NbCo7 (Fm-3m)

The starting structure is a guess, made by putting other elements into a known structure and scaling its cell.

We optimised the atoms and lattice with plane-wave PBEsol in GPAW, keeping the symmetry. We then ran OFR2 (VASP) on the result. For comparison we relaxed it with the machine-learned potential PET-OMat-S and r2SCAN (VASP).

Computing times, on virtual CPUs of a shared Intel Xeon server
Method | k-points | One run
PBEsol (GPAW) | 9×9×9 | 2.9 min on 6 CPUs
OFR2 (VASP) | 9×9×9 | not given
r2SCAN (VASP) | 9×9×9 | not given
RPA@PBEsol (VASP) | n/a | not given
PET-OMat-S | n/a | under 1 s on 1 CPU
PBEsol+DMFT (w2dynamics) | 14×14×14 | not given
One run is the wall time to compute the 8-atom cell from scratch, at fixed geometry with those k-points, plus any analysis of its bands, orbitals and charges, which differs between methods. The RPA's time for a cell covers about twenty starts of its program, on the primitive cell and several k-meshes, which count as one run. DMFT's k-points and times are for primitive cells, which can have fewer atoms, and one run covers its bands and all the iterations of its loop.

OFR2 is an orbital-free form of r2SCAN, made for metals, which takes the density's Laplacian in place of the kinetic energy density. The density of states is a broadened average over interpolated bands, and can be 20% or more from the value at the Fermi level itself. Bulk NbCo7 was computed with parallel spins. At its relaxed geometry under PBEsol, the lower of two antiparallel starts ends about 40 meV per magnetic atom higher, and no other order was tried.

Property | PBEsol | PET-OMat-S | OFR2 | r2SCAN
Formation energy (eV/atom) | 0.001 | 0.034 | n/a | 0.059
Spin moment per atom (μB) | 1.04 | n/a | 1.13 | 1.21
Volume per atom (Å³) | 11.17 | 11.63 | n/a | 11.54
Bulk modulus (GPa) | n/a | 171 | n/a | n/a
Density of states at E_F (states/eV per atom) | 1.12 | n/a | 0.96 | 0.75

It has no band gap in PBEsol, and the states at the Fermi level are mainly Co d. Dynamical mean-field theory (PBEsol+DMFT in w2dynamics; U = 7.3 eV and J = 0.88 eV on Co d; U = 3 eV and J = 0.48 eV on Nb d) describes the paramagnet at 600 K. Such results depend on U and J. The paramagnet is a Fermi liquid. It has a mass enhancement of 1.8 and no large unscreened d moment.

At 0 K, PET-OMat-S finds no imaginary vibration in a supercell of 64 atoms. The RPA's numerical error is about 5 meV per atom in a crystal with a clear gap and 15 in one without (40 in a magnetic metal), or at times three times that, so it doesn't resolve smaller differences. Its formation energies count from magnetic elements whose own energies can be 0.1 to 0.2 eV per atom off. In RPA@PBEsol (VASP), at the PBEsol geometry and so with some strain energy, this crystal's formation energy from the elements is 0.057 eV/atom.

Cubic, Fm-3m (No. 225), with a = 7.096 Å
Co 4b (0, 0, 1/2), 24d (0, 1/4, 1/4)
Nb 4a (0, 0, 0)